Relaxed surfaces of BSi2 (I41/amd)

Miller indices refer to the conventional cell with roughly a = 3.5 Å, c = 14.6 Å. A slab's termination, or an adsorbate's site, needn't be the most stable one. Unless it was free, the lattice is the bulk crystal's, which may come from another functional.

A (001) slab (8 B and 16 Si atoms), relaxed in r2SCAN:
24
Lattice="3.3807 0 0 0 6.7614 0 0 0 27.3771" pbc="T T F"
Si 3.372 0.535 7.149
Si 3.372 2.845 7.15
B 1.682 3.449 7.872
B 1.682 6.692 7.871
Si 1.684 1.689 8.955
Si 1.682 5.071 8.974
Si 3.373 5.073 10.691
Si 3.372 1.689 10.758
B 3.373 3.391 11.751
B 3.373 6.752 11.757
Si 1.683 0.008 12.811
Si 1.683 3.373 12.803
Si 1.684 1.699 14.561
Si 1.684 5.064 14.552
B 3.374 1.681 15.612
B 3.374 5.081 15.606
Si 3.375 3.382 16.606
Si 3.374 6.76 16.672
Si 1.684 0.001 18.389
Si 1.682 3.383 18.408
B 1.684 1.623 19.491
B 1.684 5.142 19.492
Si 3.375 2.227 20.213
Si 3.375 4.537 20.214
